Relaxed structures from a DFT study of a Si vacancy near the interface of pseudomorphic Si0.75Ge0.25 on Si(001)

They can include metastable forms and reference structures, such as a clean host or a free molecule. Learned potentials proposed many of the starting structures, and made any amorphous part.

A periodic cell (Ge30Si209, charge -2), relaxed in r2SCAN:
239
Lattice="12.174 0 0 0 12.174 0 0 0 32.9198" pbc="T T T"
Si 7.917 0.594 0.685
Si 11.566 1.849 0.689
Si 3.041 3.027 0.707
Si 6.683 4.281 0.686
Ge 10.345 5.471 0.711
Si 1.831 6.679 0.706
Si 5.471 7.919 0.703
Ge 9.121 9.13 0.71
Ge 0.629 10.305 0.689
Si 4.271 11.56 0.713
Ge 0.012 0.024 2.091
Si 3.659 1.213 2.084
Ge 7.311 2.441 2.085
Si 10.97 3.631 2.107
Si 2.409 4.848 2.063
Si 6.108 6.106 2.058
Si 9.752 7.308 2.122
Si 1.231 8.478 2.11
Si 4.858 9.736 2.09
Si 8.473 10.976 2.091
Ge 4.248 5.503 3.445
Si 7.91 6.718 3.446
Si 1.859 0.618 3.476
Si 5.467 1.803 3.469
Si 9.161 3.036 3.484
Si 0.601 4.281 3.466
Si 11.579 7.903 3.484
Si 3.037 9.143 3.474
Si 6.669 10.359 3.47
Ge 10.303 11.575 3.506
Si 7.296 8.528 4.806
Si 10.971 9.72 4.845
Si 2.461 10.985 4.838
Si 6.083 0.012 4.853
Si 9.715 1.254 4.908
Ge 1.203 2.445 4.883
Ge 4.866 3.634 4.887
Ge 8.531 4.888 4.865
Si 0.003 6.087 4.867
Si 3.611 7.328 4.852
Si 7.879 0.658 6.243
Si 1.818 6.702 6.24
Ge 5.475 7.902 6.221
Ge 9.132 9.102 6.226
Ge 0.614 10.389 6.245
Si 4.252 11.634 6.219
Si 11.524 1.847 6.292
Si 3.023 3.067 6.298
Si 6.702 4.27 6.277
Si 10.378 5.483 6.268
Si 3.647 1.249 7.643
Si 7.292 2.461 7.643
Si 2.422 4.897 7.642
Si 6.074 6.071 7.643
Si 9.719 7.268 7.641
Si 1.204 8.519 7.605
Ge 4.872 9.805 7.618
Ge 8.536 11.002 7.645
Si 12.168 0.055 7.671
Si 10.945 3.674 7.667
Si 1.825 0.667 9.025
Si 5.462 1.889 9.009
Si 9.105 3.063 9.031
Si 0.605 4.296 9.027
Si 4.252 5.473 9.011
Si 7.897 6.67 8.997
Ge 11.549 7.943 9.029
Ge 2.998 9.17 9.027
Si 6.698 10.38 9.022
Si 10.37 11.616 9.063
Ge 6.106 0.057 10.395
Si 9.73 1.263 10.417
Si 1.246 2.497 10.404
Si 4.847 3.682 10.42
Si 8.457 4.873 10.4
Si 0.017 6.104 10.415
Ge 3.645 7.293 10.437
Ge 7.302 8.526 10.394
Si 10.948 9.795 10.44
Si 2.37 11.018 10.402
Si 7.933 0.665 11.813
Ge 11.587 1.87 11.812
Si 3.027 3.121 11.818
Si 6.645 4.309 11.815
Ge 10.307 5.532 11.761
Si 1.794 6.713 11.832
Si 5.488 7.9 11.819
Si 9.123 9.187 11.795
Si 0.603 10.377 11.804
Ge 4.214 11.617 11.79
Si 9.681 7.362 13.149
Si 0.007 0.008 13.193
Si 3.6 1.287 13.172
Si 7.3 2.489 13.158
Si 2.422 4.932 13.236
Si 6.018 6.113 13.245
Si 1.224 8.559 13.17
Ge 4.869 9.74 13.196
Si 8.521 11.002 13.168
Ge 10.979 3.749 13.271
Si 7.893 6.72 14.536
Ge 11.529 7.93 14.532
Si 10.349 11.571 14.533
Si 1.821 0.641 14.551
Ge 5.448 1.888 14.567
Si 9.084 3.095 14.558
Si 3.029 9.14 14.58
Si 6.724 10.381 14.563
Si 0.64 4.426 14.68
Si 4.159 5.624 14.682
Si 6.067 0.006 15.934
Ge 9.722 1.234 15.917
Si 8.496 4.9 15.92
Si 7.324 8.54 15.911
Si 10.975 9.782 15.914
Si 2.406 10.98 15.896
Ge 1.222 2.494 15.952
Si 4.814 3.751 15.961
Si 3.453 7.44 16.148
Ge 0.133 6.296 16.188
Si 5.477 7.953 17.244
Si 7.884 0.588 17.302
Si 11.586 1.751 17.323
Si 6.678 4.293 17.285
Si 10.335 5.442 17.272
Si 9.165 9.102 17.267
Si 0.713 10.071 17.258
Si 4.228 11.591 17.274
Si 3.007 3.231 17.369
Si 1.554 7.675 18.041
Si 3.63 1.287 18.622
Si 7.295 2.439 18.633
Si 10.972 3.613 18.647
Si 6.061 6.116 18.64
Si 9.755 7.257 18.646
Si 4.876 9.747 18.636
Si 8.536 10.921 18.631
Si 0.06 12 18.576
Si 2.334 5.168 18.674
Si 11.765 7.766 19.774
Si 2.993 8.909 19.779
Si 1.836 0.532 19.959
Si 5.478 1.804 19.992
Si 9.142 3.003 19.991
Si 0.637 4.219 20.004
Si 4.251 5.447 20.01
Si 7.912 6.676 19.986
Si 6.711 10.322 19.989
Si 10.398 11.487 19.962
Si 11.054 9.593 21.213
Si 2.44 10.792 21.206
Si 9.762 1.151 21.323
Si 1.222 2.362 21.326
Si 8.526 4.838 21.345
Si 12.165 6.041 21.335
Si 3.686 7.285 21.344
Si 6.097 12.14 21.339
Si 4.881 3.622 21.352
Si 7.318 8.492 21.352
Si 9.204 9.071 22.638
Si 0.632 10.278 22.638
Si 4.241 11.472 22.631
Si 7.933 0.561 22.693
Si 11.575 1.774 22.697
Si 3.045 2.991 22.69
Si 6.708 4.22 22.71
Si 10.355 5.44 22.707
Si 1.838 6.654 22.678
Si 5.497 7.881 22.717
Si 3.652 1.141 24.017
Si 2.44 4.829 24.048
Si 1.232 8.478 24.044
Si 8.565 10.895 24.026
Si 0.017 12.105 24.026
Si 7.326 2.387 24.06
Si 10.964 3.606 24.058
Si 6.102 6.05 24.069
Si 9.75 7.267 24.059
Si 4.883 9.707 24.058
Si 1.832 0.561 25.401
Si 5.48 1.767 25.393
Si 9.143 3.001 25.429
Si 0.617 4.225 25.417
Si 4.266 5.437 25.416
Si 7.927 6.663 25.427
Si 11.58 7.88 25.417
Si 3.052 9.096 25.414
Si 6.725 10.31 25.401
Si 10.369 11.521 25.409
Si 9.757 1.175 26.783
Si 1.228 2.395 26.772
Si 4.876 3.602 26.765
Si 8.533 4.833 26.787
Si 0.008 6.054 26.783
Si 3.659 7.269 26.777
Si 7.314 8.491 26.784
Si 10.968 9.704 26.785
Si 2.445 10.923 26.779
Si 6.106 12.134 26.772
Si 7.922 0.579 28.145
Si 11.579 1.798 28.148
Si 3.053 3.011 28.139
Si 6.696 4.224 28.14
Si 1.834 6.67 28.145
Si 5.484 7.883 28.14
Si 9.138 9.106 28.15
Si 0.62 10.322 28.147
Si 4.273 11.536 28.14
Si 10.355 5.448 28.15
Si 3.664 1.193 29.511
Si 7.309 2.406 29.512
Si 10.967 3.627 29.518
Si 2.445 4.844 29.505
Si 6.084 6.055 29.504
Si 9.74 7.277 29.51
Si 1.228 8.499 29.512
Si 4.878 9.71 29.505
Si 8.528 10.935 29.516
Si 0.014 12.15 29.513
Si 1.837 0.592 30.88
Si 5.481 1.809 30.886
Si 9.131 3.023 30.878
Si 0.623 4.246 30.878
Si 4.26 5.461 30.882
Si 7.905 6.677 30.868
Si 11.568 7.892 30.866
Si 3.058 9.109 30.877
Si 6.695 10.332 30.876
Si 10.357 11.557 30.874
Si 1.226 2.422 32.246
Si 8.5 4.852 32.23
Si 0.024 6.082 32.237
Si 7.278 8.5 32.233
Si 10.957 9.722 32.214
Si 2.477 10.946 32.234
Si 9.747 1.205 32.252
Si 4.863 3.639 32.254
Si 3.654 7.289 32.257
Si 6.09 12.157 32.251

A periodic cell (Ge30Si209, charge -2), relaxed in r2SCAN:
239
Lattice="12.174 0 0 0 12.174 0 0 0 32.9198" pbc="T T T"
Si 7.909 0.596 0.685
Si 11.556 1.851 0.689
Si 3.03 3.031 0.708
Si 6.673 4.285 0.688
Ge 10.336 5.471 0.71
Si 1.821 6.682 0.705
Si 5.462 7.923 0.705
Ge 9.112 9.13 0.709
Ge 0.62 10.306 0.687
Si 4.263 11.563 0.714
Ge 0.015 0.026 2.09
Si 3.661 1.217 2.083
Ge 7.312 2.444 2.086
Si 10.97 3.633 2.107
Si 2.408 4.852 2.064
Si 6.107 6.109 2.059
Si 9.751 7.309 2.121
Si 1.231 8.481 2.11
Si 4.859 9.739 2.091
Si 8.474 10.978 2.089
Ge 4.253 5.499 3.447
Si 7.915 6.714 3.447
Si 1.868 0.612 3.475
Si 5.474 1.801 3.47
Si 9.166 3.032 3.484
Si 0.607 4.277 3.467
Si 11.583 7.897 3.482
Si 3.044 9.138 3.474
Si 6.675 10.357 3.47
Ge 10.31 11.57 3.503
Si 7.309 8.525 4.806
Si 10.985 9.715 4.841
Si 2.479 10.979 4.839
Si 6.101 0.01 4.854
Si 9.732 1.249 4.906
Ge 1.224 2.439 4.882
Ge 4.882 3.632 4.89
Ge 8.544 4.884 4.866
Si 0.016 6.083 4.867
Si 3.626 7.325 4.854
Si 7.903 0.649 6.244
Si 1.837 6.69 6.24
Ge 5.496 7.894 6.224
Ge 9.151 9.093 6.224
Ge 0.633 10.374 6.24
Si 4.277 11.621 6.222
Si 11.55 1.832 6.287
Si 3.047 3.054 6.302
Si 6.722 4.261 6.282
Si 10.396 5.473 6.268
Si 3.681 1.234 7.646
Si 7.326 2.452 7.646
Si 2.451 4.887 7.643
Si 6.106 6.066 7.648
Si 9.745 7.261 7.639
Si 1.232 8.508 7.604
Ge 4.908 9.797 7.628
Ge 8.565 10.992 7.644
Si 0.023 0.038 7.665
Si 10.98 3.661 7.658
Si 1.858 0.64 9.018
Si 5.505 1.862 9.014
Si 9.152 3.047 9.025
Si 0.637 4.278 9.025
Si 4.286 5.459 9.01
Si 7.933 6.665 9.004
Ge 11.58 7.927 9.027
Ge 3.031 9.154 9.027
Si 6.741 10.367 9.036
Si 10.406 11.596 9.06
Ge 6.16 0.039 10.421
Si 9.771 1.242 10.411
Si 1.279 2.467 10.388
Si 4.896 3.663 10.407
Si 8.527 4.865 10.388
Si 0.058 6.09 10.413
Ge 3.691 7.282 10.438
Ge 7.355 8.519 10.417
Si 10.988 9.776 10.441
Si 2.412 10.999 10.405
Si 8.004 0.638 11.839
Ge 11.626 1.838 11.803
Si 3.073 3.074 11.784
Si 6.723 4.274 11.775
Ge 10.363 5.532 11.78
Si 1.839 6.694 11.826
Si 5.532 7.889 11.828
Si 9.185 9.173 11.826
Si 0.642 10.356 11.803
Ge 4.259 11.588 11.8
Si 3.645 1.263 13.17
Si 7.364 2.479 13.156
Si 2.481 4.883 13.182
Si 6.138 6.076 13.188
Si 9.765 7.36 13.201
Si 1.28 8.543 13.17
Ge 4.916 9.721 13.228
Si 8.601 10.98 13.217
Si 0.042 12.154 13.193
Ge 11.02 3.716 13.255
Si 1.858 0.596 14.533
Ge 5.515 1.845 14.546
Si 4.3 5.492 14.547
Si 9.133 3.101 14.575
Si 0.711 4.349 14.628
Si 7.954 6.718 14.556
Ge 11.618 7.98 14.598
Si 3.056 9.123 14.605
Si 6.784 10.365 14.586
Si 10.439 11.541 14.607
Ge 9.746 1.234 15.931
Ge 1.255 2.437 15.936
Si 4.906 3.693 15.941
Si 3.706 7.291 15.943
Si 7.391 8.535 15.942
Si 2.435 10.976 15.931
Si 6.108 12.162 15.941
Si 8.575 4.923 15.952
Ge 0.167 6.196 16.103
Si 11.113 9.793 16.075
Si 7.9 0.596 17.315
Si 11.573 1.849 17.329
Si 3.102 3.05 17.314
Si 6.734 4.297 17.297
Si 10.397 5.528 17.344
Si 5.531 7.949 17.266
Si 9.215 9.142 17.316
Si 4.276 11.535 17.269
Si 0.823 10.274 17.504
Si 2.033 6.913 17.561
Si 3.643 1.185 18.64
Si 7.3 2.441 18.648
Si 4.586 9.63 18.623
Si 12.161 12.169 18.633
Si 10.972 3.676 18.674
Si 2.492 4.88 18.655
Si 6.128 6.124 18.654
Si 9.916 7.377 18.721
Si 8.448 10.92 18.663
Si 2.168 8.818 19.339
Si 6.524 10.276 19.936
Si 1.792 0.598 20.011
Si 5.463 1.805 19.997
Si 9.129 3.042 20.01
Si 0.634 4.293 20.016
Si 4.292 5.482 20.033
Si 7.988 6.731 19.996
Si 11.866 8.018 20.02
Si 10.314 11.534 19.997
Si 3.446 7.382 21.143
Si 2.293 10.756 21.128
Si 7.227 8.513 21.336
Si 6.024 12.116 21.325
Si 9.708 1.192 21.352
Si 1.199 2.438 21.353
Si 4.863 3.632 21.359
Si 8.506 4.873 21.358
Si 12.155 6.11 21.374
Si 10.921 9.707 21.366
Si 5.319 7.901 22.583
Si 4.125 11.459 22.57
Si 7.859 0.574 22.69
Si 11.538 1.816 22.709
Si 3.022 3.029 22.713
Si 6.675 4.249 22.713
Si 10.329 5.468 22.713
Si 1.825 6.668 22.703
Si 9.065 9.121 22.694
Si 0.571 10.355 22.694
Si 3.6 1.139 23.996
Si 6.006 6.104 24.005
Si 1.185 8.51 24.042
Si 4.809 9.713 24.005
Si 7.273 2.407 24.059
Si 10.925 3.638 24.073
Si 2.412 4.853 24.077
Si 9.694 7.299 24.058
Si 8.482 10.942 24.067
Si 12.145 12.164 24.072
Si 1.799 0.598 25.422
Si 5.425 1.779 25.383
Si 9.097 3.019 25.427
Si 0.582 4.246 25.431
Si 4.235 5.462 25.424
Si 7.848 6.69 25.389
Si 11.534 7.906 25.412
Si 3.007 9.118 25.408
Si 6.635 10.328 25.393
Si 10.314 11.556 25.427
Si 9.711 1.203 26.798
Si 1.196 2.423 26.792
Si 4.84 3.618 26.762
Si 8.473 4.861 26.764
Si 12.141 6.081 26.783
Si 3.623 7.296 26.777
Si 7.265 8.511 26.767
Si 10.929 9.728 26.784
Si 2.41 10.943 26.781
Si 6.048 12.152 26.772
Si 7.875 0.591 28.144
Si 3.024 3.035 28.149
Si 6.661 4.234 28.137
Si 10.308 5.466 28.134
Si 1.8 6.69 28.144
Si 5.45 7.9 28.141
Si 9.096 9.121 28.138
Si 0.586 10.339 28.146
Si 11.544 1.815 28.156
Si 4.231 11.555 28.15
Si 3.634 1.212 29.518
Si 7.278 2.418 29.514
Si 10.932 3.648 29.513
Si 2.418 4.867 29.509
Si 6.056 6.068 29.501
Si 9.708 7.293 29.501
Si 1.201 8.517 29.512
Si 4.853 9.726 29.507
Si 8.498 10.947 29.511
Si 12.161 12.165 29.515
Si 1.812 0.603 30.884
Si 5.458 1.82 30.891
Si 9.107 3.03 30.877
Si 0.596 4.26 30.874
Si 4.239 5.474 30.885
Si 7.882 6.684 30.865
Si 11.543 7.9 30.861
Si 3.036 9.119 30.878
Si 6.674 10.341 30.877
Si 10.332 11.563 30.872
Si 1.209 2.436 32.245
Si 8.485 4.86 32.228
Si 0.008 6.094 32.235
Si 7.264 8.507 32.232
Si 10.941 9.729 32.212
Si 2.464 10.957 32.235
Si 9.733 1.212 32.25
Si 4.847 3.65 32.257
Si 3.641 7.301 32.259
Si 6.078 12.166 32.252

A periodic cell (Ge30Si209, charge -1, net moment 1 μB), relaxed in r2SCAN:
239
Lattice="12.174 0 0 0 12.174 0 0 0 32.9198" pbc="T T T"
Si 7.91 0.596 0.685
Si 11.558 1.851 0.691
Si 3.034 3.03 0.709
Si 6.677 4.285 0.688
Ge 10.338 5.473 0.711
Si 1.824 6.682 0.706
Si 5.465 7.923 0.704
Ge 9.114 9.131 0.709
Ge 0.623 10.307 0.689
Si 4.266 11.563 0.714
Ge 0.011 0.026 2.091
Si 3.659 1.216 2.084
Ge 7.309 2.444 2.085
Si 10.966 3.634 2.107
Si 2.407 4.851 2.064
Si 6.107 6.11 2.059
Si 9.749 7.31 2.121
Si 1.229 8.481 2.111
Si 4.857 9.739 2.091
Si 8.471 10.978 2.09
Ge 4.249 5.502 3.446
Si 7.911 6.718 3.447
Si 1.863 0.615 3.475
Si 5.47 1.802 3.47
Si 9.161 3.035 3.484
Si 0.602 4.28 3.465
Si 11.579 7.901 3.483
Si 3.04 9.141 3.473
Si 6.67 10.358 3.47
Ge 10.305 11.573 3.504
Si 7.301 8.527 4.808
Si 10.976 9.719 4.842
Si 2.469 10.982 4.838
Si 6.091 0.011 4.854
Si 9.721 1.252 4.906
Ge 1.211 2.443 4.879
Ge 4.874 3.634 4.888
Ge 8.535 4.886 4.866
Si 0.007 6.086 4.866
Si 3.617 7.327 4.853
Si 7.89 0.654 6.244
Si 1.826 6.696 6.238
Ge 5.484 7.896 6.223
Ge 9.14 9.1 6.227
Ge 0.622 10.382 6.24
Si 4.264 11.626 6.22
Si 11.536 1.84 6.286
Si 3.033 3.061 6.296
Si 6.711 4.265 6.28
Si 10.385 5.48 6.267
Si 3.659 1.241 7.64
Si 7.308 2.456 7.646
Si 2.435 4.892 7.639
Si 6.088 6.067 7.648
Si 9.73 7.266 7.641
Si 1.217 8.514 7.601
Ge 4.892 9.799 7.623
Ge 8.55 11 7.647
Si 0.007 0.047 7.664
Si 10.963 3.669 7.659
Si 1.838 0.652 9.017
Si 5.477 1.875 9.006
Si 9.133 3.055 9.025
Si 0.622 4.287 9.022
Si 4.265 5.462 9.011
Si 7.913 6.668 9.003
Ge 11.564 7.936 9.025
Ge 3.013 9.162 9.023
Si 6.72 10.372 9.031
Si 10.391 11.609 9.062
Ge 6.123 0.049 10.402
Si 9.756 1.257 10.416
Si 1.262 2.481 10.392
Si 4.866 3.667 10.414
Si 8.499 4.868 10.391
Si 0.041 6.098 10.409
Ge 3.666 7.287 10.433
Ge 7.329 8.522 10.412
Si 10.968 9.785 10.438
Si 2.385 11.006 10.399
Si 7.961 0.656 11.808
Ge 11.615 1.86 11.814
Si 3.045 3.081 11.804
Si 6.689 4.285 11.781
Ge 10.343 5.535 11.768
Si 1.818 6.703 11.826
Si 5.503 7.898 11.823
Si 9.16 9.179 11.813
Si 0.619 10.367 11.802
Ge 4.226 11.601 11.791
Si 7.334 2.482 13.149
Si 3.607 1.256 13.184
Si 2.456 4.903 13.199
Si 6.1 6.091 13.194
Si 9.743 7.358 13.181
Si 1.251 8.55 13.167
Ge 4.872 9.733 13.214
Si 8.54 10.998 13.171
Si 0.019 12.165 13.196
Ge 11.007 3.744 13.272
Ge 5.485 1.848 14.541
Si 7.936 6.717 14.533
Si 10.36 11.578 14.543
Si 1.828 0.578 14.57
Si 9.109 3.107 14.56
Si 4.266 5.513 14.577
Ge 11.585 7.985 14.585
Si 3.021 9.135 14.606
Si 6.739 10.377 14.556
Si 0.698 4.392 14.668
Ge 9.717 1.244 15.918
Ge 1.234 2.451 15.943
Si 4.89 3.699 15.939
Si 8.557 4.923 15.93
Si 7.361 8.543 15.89
Si 6.072 12.16 15.932
Si 3.672 7.332 15.978
Si 10.984 9.827 15.974
Si 2.355 10.925 15.987
Ge 0.159 6.269 16.167
Si 5.553 7.925 17.238
Si 7.875 0.598 17.302
Si 11.551 1.843 17.322
Si 3.086 3.08 17.314
Si 6.728 4.287 17.286
Si 10.367 5.523 17.332
Si 9.151 9.144 17.275
Si 4.231 11.542 17.267
Si 0.598 10.211 17.439
Si 2.048 7.021 17.686
Si 3.646 1.206 18.638
Si 7.299 2.44 18.643
Si 6.102 6.098 18.643
Si 4.828 9.686 18.603
Si 8.487 10.94 18.643
Si 12.141 12.146 18.609
Si 10.957 3.673 18.663
Si 2.474 4.909 18.685
Si 9.766 7.349 18.677
Si 2.872 8.792 19.627
Si 11.683 8.01 19.863
Si 1.798 0.556 19.965
Si 5.478 1.792 19.996
Si 9.127 3.038 20.005
Si 0.624 4.269 20.007
Si 4.313 5.417 20.035
Si 7.925 6.701 20.001
Si 6.65 10.306 19.986
Si 10.323 11.553 19.997
Si 2.355 10.742 21.133
Si 1.21 2.399 21.338
Si 12.165 6.149 21.287
Si 3.629 7.267 21.295
Si 10.928 9.695 21.317
Si 6.061 12.126 21.342
Si 9.715 1.199 21.354
Si 4.891 3.595 21.379
Si 8.52 4.867 21.357
Si 7.281 8.503 21.359
Si 4.176 11.448 22.587
Si 7.887 0.577 22.71
Si 11.553 1.805 22.703
Si 3.03 3.006 22.703
Si 6.705 4.234 22.726
Si 10.365 5.482 22.683
Si 1.814 6.67 22.68
Si 5.441 7.893 22.685
Si 9.113 9.114 22.703
Si 0.591 10.303 22.651
Si 3.615 1.13 24.001
Si 1.205 8.497 24.044
Si 4.839 9.713 24.043
Si 0 12.136 24.036
Si 7.297 2.402 24.076
Si 10.949 3.643 24.053
Si 2.418 4.845 24.053
Si 6.062 6.069 24.056
Si 9.727 7.287 24.059
Si 8.507 10.933 24.07
Si 1.81 0.578 25.412
Si 5.443 1.77 25.388
Si 9.128 3.021 25.425
Si 0.597 4.242 25.423
Si 4.241 5.453 25.419
Si 7.897 6.677 25.416
Si 11.556 7.895 25.419
Si 3.023 9.109 25.416
Si 6.668 10.327 25.414
Si 10.347 11.541 25.415
Si 9.741 1.195 26.785
Si 1.21 2.413 26.779
Si 4.847 3.61 26.761
Si 8.505 4.848 26.782
Si 12.162 6.07 26.787
Si 3.637 7.284 26.78
Si 7.288 8.503 26.778
Si 10.95 9.72 26.786
Si 2.423 10.936 26.784
Si 6.068 12.15 26.783
Si 7.902 0.591 28.14
Si 3.033 3.025 28.146
Si 6.673 4.229 28.134
Si 10.332 5.46 28.146
Si 1.815 6.683 28.15
Si 5.465 7.892 28.142
Si 9.117 9.118 28.144
Si 11.562 1.811 28.153
Si 0.6 10.333 28.151
Si 4.245 11.549 28.153
Si 3.644 1.206 29.518
Si 7.292 2.415 29.511
Si 10.949 3.64 29.519
Si 2.429 4.857 29.51
Si 6.067 6.061 29.501
Si 9.723 7.288 29.507
Si 1.213 8.511 29.516
Si 4.863 9.719 29.507
Si 8.512 10.946 29.512
Si -0.001 12.162 29.516
Si 1.821 0.6 30.886
Si 5.468 1.816 30.888
Si 9.117 3.029 30.877
Si 0.608 4.255 30.879
Si 4.248 5.468 30.885
Si 7.891 6.682 30.865
Si 11.553 7.899 30.866
Si 3.045 9.116 30.88
Si 6.683 10.339 30.875
Si 10.342 11.563 30.873
Si 1.215 2.431 32.249
Si 8.49 4.859 32.229
Si 0.013 6.09 32.238
Si 7.269 8.505 32.231
Si 10.947 9.728 32.214
Si 2.469 10.953 32.236
Si 9.737 1.211 32.251
Si 4.854 3.646 32.256
Si 3.646 7.296 32.259
Si 6.082 12.163 32.251

A periodic cell (Ge30Si209, charge -1, net moment 1 μB), relaxed in r2SCAN:
239
Lattice="12.174 0 0 0 12.174 0 0 0 32.9198" pbc="T T T"
Si 7.912 0.605 0.686
Si 11.56 1.861 0.69
Si 3.036 3.04 0.708
Si 6.678 4.294 0.687
Ge 10.34 5.482 0.713
Si 1.828 6.693 0.706
Si 5.469 7.934 0.703
Ge 9.119 9.142 0.712
Ge 0.627 10.317 0.688
Si 4.268 11.573 0.711
Ge 0.006 0.031 2.09
Si 3.654 1.221 2.082
Ge 7.304 2.449 2.085
Si 10.962 3.638 2.108
Si 2.402 4.856 2.064
Si 6.101 6.114 2.058
Si 9.744 7.314 2.123
Si 1.224 8.486 2.11
Si 4.852 9.744 2.09
Si 8.466 10.982 2.091
Ge 4.245 5.498 3.447
Si 7.905 6.712 3.447
Si 1.858 0.612 3.472
Si 5.464 1.799 3.469
Si 9.155 3.032 3.485
Si 0.596 4.278 3.465
Si 11.573 7.897 3.483
Si 3.035 9.136 3.472
Si 6.664 10.352 3.472
Ge 10.3 11.57 3.503
Si 7.282 8.512 4.809
Si 10.961 9.71 4.841
Si 2.456 10.973 4.833
Si 6.079 0.003 4.852
Si 9.71 1.244 4.905
Ge 1.201 2.435 4.876
Ge 4.861 3.625 4.89
Ge 8.522 4.878 4.868
Si 12.168 6.077 4.868
Si 3.602 7.317 4.854
Si 7.877 0.638 6.243
Si 1.812 6.678 6.241
Ge 5.466 7.873 6.23
Ge 9.122 9.079 6.222
Ge 0.609 10.363 6.235
Si 4.251 11.609 6.215
Si 11.526 1.822 6.282
Si 3.019 3.045 6.297
Si 6.698 4.247 6.284
Si 10.372 5.463 6.27
Si 3.64 1.217 7.635
Si 7.293 2.433 7.649
Si 2.414 4.869 7.644
Si 9.706 7.246 7.641
Si 1.194 8.493 7.6
Ge 4.866 9.778 7.621
Ge 8.522 10.972 7.64
Si 12.16 0.022 7.657
Si 10.95 3.644 7.656
Si 6.059 6.035 7.659
Si 1.819 0.617 9.01
Si 5.456 1.843 9.003
Si 9.124 3.022 9.024
Si 0.603 4.253 9.028
Si 4.236 5.417 9.031
Si 7.886 6.644 9.002
Ge 11.541 7.909 9.024
Ge 2.989 9.134 9.023
Si 6.689 10.349 9.03
Si 10.365 11.568 9.045
Ge 6.084 0.019 10.409
Si 9.726 1.2 10.4
Si 1.235 2.433 10.39
Si 4.828 3.603 10.435
Si 8.481 4.839 10.379
Si 0.011 6.067 10.406
Ge 3.636 7.256 10.433
Ge 7.291 8.499 10.41
Si 10.941 9.755 10.436
Si 2.354 10.973 10.401
Si 7.929 0.62 11.803
Ge 11.588 1.774 11.791
Si 3.005 2.976 11.839
Si 6.673 4.24 11.761
Ge 10.312 5.519 11.771
Si 1.79 6.659 11.822
Si 5.466 7.87 11.828
Si 9.122 9.157 11.804
Si 0.592 10.328 11.808
Ge 4.186 11.564 11.805
Si 7.288 2.439 13.142
Ge 10.94 3.652 13.194
Si 2.433 4.837 13.166
Si 6.1 6.05 13.159
Si 9.718 7.362 13.188
Si 1.222 8.506 13.167
Ge 4.832 9.706 13.231
Si 8.5 10.969 13.17
Si 12.159 12.104 13.227
Si 3.518 1.133 13.282
Ge 5.441 1.793 14.544
Si 9.063 3.074 14.543
Si 0.635 4.239 14.543
Si 4.279 5.434 14.513
Si 7.905 6.713 14.531
Ge 11.546 8.043 14.603
Si 2.978 9.081 14.629
Si 6.703 10.352 14.559
Si 10.313 11.531 14.553
Si 1.738 0.367 14.742
Ge 9.684 1.228 15.907
Ge 1.191 2.376 15.94
Si 4.866 3.657 15.925
Si 8.514 4.901 15.906
Ge 0.037 6.096 15.924
Si 3.702 7.244 15.88
Si 7.339 8.54 15.903
Si 6.024 12.121 15.939
Si 11.105 9.94 16.075
Si 2.197 10.611 16.279
Si 9.182 9.195 17.233
Si 7.84 0.593 17.3
Si 11.517 1.812 17.341
Si 3.057 3.044 17.291
Si 6.697 4.28 17.268
Si 10.336 5.496 17.28
Si 1.901 6.734 17.283
Si 5.506 7.928 17.254
Si 4.178 11.497 17.294
Si 1.406 8.804 18.31
Si 12.154 12.031 18.459
Si 3.635 1.197 18.635
Si 7.287 2.45 18.634
Si 10.94 3.678 18.641
Si 2.458 4.887 18.639
Si 6.118 6.115 18.625
Si 9.784 7.373 18.593
Si 8.531 10.968 18.643
Si 4.929 9.744 18.654
Si 11.698 8.089 19.781
Si 1.747 0.589 19.903
Si 3.069 9.161 19.949
Si 10.379 11.615 19.945
Si 5.463 1.836 19.989
Si 9.119 3.067 19.994
Si 0.613 4.297 19.976
Si 4.288 5.501 19.988
Si 7.958 6.74 19.971
Si 6.731 10.365 20.01
Si 0.047 6.212 21.232
Si 9.745 1.238 21.334
Si 1.213 2.436 21.304
Si 4.878 3.671 21.348
Si 8.534 4.909 21.336
Si 3.661 7.335 21.327
Si 10.99 9.78 21.283
Si 2.439 10.99 21.306
Si 6.096 0.021 21.352
Si 7.33 8.54 21.355
Si 10.394 5.554 22.636
Si 7.926 0.633 22.703
Si 11.573 1.856 22.688
Si 3.034 3.06 22.683
Si 6.709 4.29 22.702
Si 1.834 6.734 22.68
Si 5.487 7.94 22.696
Si 9.175 9.153 22.678
Si 0.622 10.377 22.678
Si 4.255 11.593 22.69
Si 0.009 0.026 24.05
Si 10.979 3.709 24.021
Si 2.432 4.895 24.041
Si 9.761 7.332 24.049
Si 8.544 10.975 24.05
Si 3.655 1.244 24.056
Si 7.317 2.461 24.061
Si 6.09 6.113 24.061
Si 1.225 8.554 24.051
Si 4.874 9.767 24.054
Si 1.831 0.634 25.42
Si 5.484 1.851 25.417
Si 9.152 3.084 25.401
Si 0.615 4.29 25.416
Si 4.258 5.5 25.413
Si 7.928 6.719 25.412
Si 11.579 7.938 25.421
Si 3.049 9.155 25.419
Si 6.709 10.368 25.41
Si 10.362 11.591 25.42
Si 6.095 0.02 26.777
Si 9.752 1.252 26.774
Si 1.22 2.461 26.782
Si 4.87 3.674 26.78
Si 8.527 4.891 26.78
Si 0.006 6.11 26.787
Si 3.654 7.325 26.779
Si 7.314 8.542 26.778
Si 10.964 9.762 26.786
Si 2.441 10.981 26.783
Si 7.92 0.634 28.138
Si 3.048 3.065 28.148
Si 6.697 4.278 28.143
Si 10.35 5.495 28.148
Si 1.832 6.716 28.15
Si 5.485 7.927 28.138
Si 9.136 9.152 28.147
Si 0.617 10.368 28.149
Si 4.268 11.585 28.146
Si 11.572 1.851 28.151
Si 0.007 0.019 29.512
Si 3.655 1.237 29.514
Si 7.3 2.45 29.512
Si 10.957 3.671 29.522
Si 2.438 4.889 29.514
Si 6.082 6.101 29.509
Si 9.736 7.319 29.509
Si 1.223 8.541 29.515
Si 4.876 9.751 29.503
Si 8.525 10.981 29.509
Si 1.831 0.623 30.881
Si 5.477 1.841 30.887
Si 9.124 3.053 30.88
Si 0.616 4.278 30.881
Si 4.259 5.493 30.885
Si 7.904 6.71 30.871
Si 11.565 7.922 30.867
Si 3.057 9.139 30.876
Si 6.695 10.365 30.872
Si 10.353 11.587 30.873
Si 6.085 0.008 32.249
Si 1.218 2.448 32.248
Si 8.493 4.878 32.231
Si 0.017 6.108 32.24
Si 7.275 8.528 32.233
Si 10.951 9.747 32.214
Si 2.472 10.971 32.233
Si 9.739 1.229 32.252
Si 4.856 3.665 32.255
Si 3.649 7.316 32.259
